Relaxed structures from a DFT study of the aqueous equilibrium [Sc(H2O)7]³⁺ + C2H4NO2⁻ ⇌ [Sc(C2H5NO2)(OH)(H2O)4]²⁺ + 2 H2O; ligand, in any protonation state: glycinate

They can include metastable forms and fragments. Learned potentials proposed many of the starting structures.

A dissolved species (2 C, 16 H, 1 N, 8 O and 1 Sc atoms, charge +2, singlet), relaxed in B3LYP-D4 in a continuum of water:
28
pbc="F F F"
Sc 0.187 -0.195 0.777
N -1.569 0.889 -2.402
C -0.382 0.419 -3.156
C 0.479 -0.51 -2.308
O 1.621 -0.791 -2.699
O -0.035 -0.921 -1.208
H -2.061 1.629 -2.916
H -2.24 0.127 -2.241
H -0.705 -0.101 -4.069
H 0.215 1.294 -3.445
O 1.472 1.164 2.064
O -1.527 -1.637 0.782
O 2.286 -0.358 0.013
O -1.064 0.159 2.644
O 1.075 -1.782 2.092
O -0.532 1.485 0.019
H 1.117 2.048 2.255
H 1.789 0.815 2.912
H -1.756 -2.152 1.572
H -1.546 -2.254 0.033
H 2.39 -0.574 -0.938
H 2.911 0.353 0.221
H -2.028 0.208 2.533
H -0.825 0.921 3.195
H 2.03 -1.786 2.263
H 0.646 -2.009 2.932
H -1.27 1.26 -1.446
H -0.676 2.3 0.52

A dissolved species (2 C, 14 H, 1 N, 7 O and 1 Sc atoms, charge +2, singlet), relaxed in B3LYP-D4 in a continuum of water:
25
pbc="F F F"
Sc -1.126 0.264 -0.13
N 3.751 0.373 0.07
C 2.776 0.594 1.166
C 1.354 0.459 0.676
O 0.405 0.617 1.493
O 1.11 0.191 -0.534
H 3.632 1.055 -0.693
H 4.716 0.463 0.417
H 2.964 -0.14 1.961
H 2.93 1.602 1.576
O -0.902 -0.355 -2.26
O -1.376 2.125 -0.56
O -3.245 -0.198 -0.722
O -0.951 -1.943 0.256
O -2.257 0.27 1.772
H 3.656 -0.566 -0.344
H -1.573 -0.909 -2.69
H -0.039 -0.691 -2.55
H -1.397 2.588 -1.408
H -3.48 -1.121 -0.912
H -3.623 0.328 -1.445
H -0.844 -2.574 -0.474
H -1.523 -2.376 0.909
H -3.147 -0.113 1.818
H -1.812 0.057 2.608

A dissolved species (2 C, 14 H, 1 N, 7 O and 1 Sc atoms, charge +2, singlet), relaxed in B3LYP-D4 in a continuum of water:
25
pbc="F F F"
Sc -0.124 0.396 0.088
N 0.071 -1.541 -1.143
C 0.239 -2.712 -0.269
C -0.437 -2.444 1.068
O -0.692 -1.196 1.303
O -0.682 -3.36 1.857
H 0.82 -1.501 -1.84
H -0.801 -1.631 -1.673
H -0.153 -3.638 -0.714
H 1.311 -2.863 -0.067
O 0.581 0.946 2.101
O -2.208 0.929 0.387
O 2.027 0.379 -0.254
O 0.055 2.65 -0.019
O -0.534 0.992 -1.999
H -0.295 3.176 0.718
H -0.549 1.941 -2.206
H -2.7 0.611 1.161
H 0.325 0.401 2.862
H 2.41 0.327 -1.145
H 0.745 1.846 2.425
H -0.359 0.522 -2.829
H -2.584 1.789 0.139
H 2.607 0.959 0.266
H 0.931 3.019 -0.216

A dissolved species (2 C, 12 H, 1 N, 6 O and 1 Sc atoms, charge +2, singlet), relaxed in B3LYP-D4 in a continuum of water:
22
pbc="F F F"
Sc -0.273 1.163 0.963
N 0.613 -2.674 -1.93
C 0.628 -2.573 -0.45
C 0.288 -1.178 0.015
O 0.068 -0.251 -0.811
O 0.231 -0.95 1.262
H 0.867 -3.626 -2.231
H -0.317 -2.465 -2.319
H 1.628 -2.845 -0.086
H -0.099 -3.287 -0.038
O -0.422 1.768 2.731
O -2.369 0.677 0.702
O 1.817 1.679 0.698
O -0.683 2.883 -0.312
H 1.281 -2.022 -2.365
H -0.444 1.838 3.692
H -2.759 0.432 -0.154
H -3.068 1.105 1.222
H 2.26 1.664 -0.166
H 2.244 2.374 1.224
H -1.506 2.969 -0.821
H 0.015 3.319 -0.827

A dissolved species with 12 outer waters (2 C, 38 H, 1 N, 19 O and 1 Sc atoms, charge +2, singlet), relaxed in B3LYP-D4 in a continuum of water:
61
pbc="F F F"
Sc -0.295 1.045 -0.437
N 4.263 -0.353 0.098
C 3.662 0.808 0.793
C 2.252 1.05 0.301
O 1.414 1.635 1.043
O 1.905 0.645 -0.84
H 4.346 -0.213 -0.94
H 5.2 -0.552 0.466
H 3.653 0.618 1.874
H 4.27 1.704 0.599
O -0.232 -0.358 -2.17
O -0.169 2.697 -1.471
O -2.402 0.701 -0.878
O -0.153 -0.886 0.733
O -1.325 1.966 1.28
H 3.664 -1.197 0.232
H -0.968 -1.008 -2.291
H 0.605 -0.871 -2.315
H 0.527 2.901 -2.108
H -3.106 0.782 -0.194
H -2.825 0.629 -1.769
H -0.836 -1.556 0.461
H -0.25 -0.821 1.72
H -2.262 1.716 1.463
H -0.858 1.996 2.15
O -0.591 -0.728 3.397
H -0.281 0.189 3.605
H -0.089 -1.323 3.974
O 2.012 -1.873 -2.497
H 2.11 -2.179 -1.561
H 1.882 -2.673 -3.028
O -2.1 -2.636 0.083
H -1.878 -3.577 0.154
H -2.298 -2.478 -0.872
O 2.188 -2.29 0.203
H 1.359 -1.82 0.462
H 2.155 -3.157 0.634
O -3.138 -1.448 2.427
H -2.867 -1.906 1.603
H -2.288 -1.205 2.856
O 4.274 -0.282 -2.722
H 5.008 -0.766 -3.128
H 3.499 -0.89 -2.776
O -0.998 1.101 -4.458
H -0.576 0.63 -3.705
H -0.734 0.603 -5.246
O -3.822 0.926 1.393
H -4.694 1.263 1.645
H -3.695 0.043 1.84
O -3.385 0.362 -3.38
H -4.196 0.766 -3.722
H -2.633 0.705 -3.927
O -2.373 -2.037 -2.571
H -2.934 -1.324 -2.952
H -2.294 -2.719 -3.255
O 0.251 1.827 3.493
H 0.989 1.845 2.85
H 0.435 2.509 4.183
O 0.756 3.717 5.417
H 0.801 3.35 6.314
H 0.066 4.398 5.468

A dissolved species with 12 outer waters (2 C, 40 H, 1 N, 20 O and 1 Sc atoms, charge +2, singlet), relaxed in B3LYP-D4 in a continuum of water:
64
pbc="F F F"
Sc -0.016 0.045 -0.167
N -2.246 1.242 -2.886
C -1.229 0.991 -3.929
C -0.143 0.033 -3.452
O 0.714 -0.328 -4.283
O -0.178 -0.347 -2.241
H -2.93 1.936 -3.203
H -2.76 0.371 -2.63
H -1.71 0.579 -4.826
H -0.756 1.945 -4.201
O 0.852 1.225 1.524
O -1.161 -1.916 -0.457
O 1.956 0.605 -1.022
O -1.625 0.024 1.397
O 1.219 -1.535 0.806
O -0.823 1.853 -0.694
H 1.493 1.958 1.336
H 1.146 0.779 2.356
H -1.514 -2.397 0.34
H -0.538 -2.547 -0.889
H 2.203 0.086 -1.802
H 2.791 0.741 -0.489
H -2.53 -0.33 1.185
H -1.759 0.913 1.81
H 2.094 -1.356 1.226
H 1.33 -2.308 0.205
H -1.776 1.592 -1.992
H -1.278 2.344 0.004
O -4.04 -1.059 0.843
H -4.846 -0.596 1.114
H -4.048 -1.081 -0.143
O -3.405 -1.167 -1.839
H -2.561 -1.531 -1.474
H -3.764 -1.859 -2.414
O 2.48 3.289 0.889
H 2.454 4.058 1.477
H 1.994 3.552 0.061
O 4.126 1.092 0.434
H 3.745 1.937 0.751
H 3.994 0.445 1.163
O -0.829 -1.535 3.537
H -1.125 -0.928 2.816
H -1.436 -1.366 4.274
O 3.48 -0.914 2.218
H 2.904 -0.655 2.977
H 4.075 -1.604 2.546
O 1.484 -0.09 3.838
H 0.682 -0.67 3.867
H 1.493 0.409 4.668
O 1.029 3.675 -1.361
H 0.319 2.999 -1.162
H 0.563 4.52 -1.438
O 2.409 -2.212 -3.268
H 1.83 -1.492 -3.631
H 3.211 -1.763 -2.959
O -2.317 -3.164 1.649
H -1.824 -2.802 2.413
H -3.092 -2.573 1.558
O -1.478 2.539 2.402
H -0.532 2.318 2.266
H -1.582 2.656 3.359
O 1.044 -3.347 -1.225
H 1.174 -4.306 -1.244
H 1.564 -2.974 -1.988
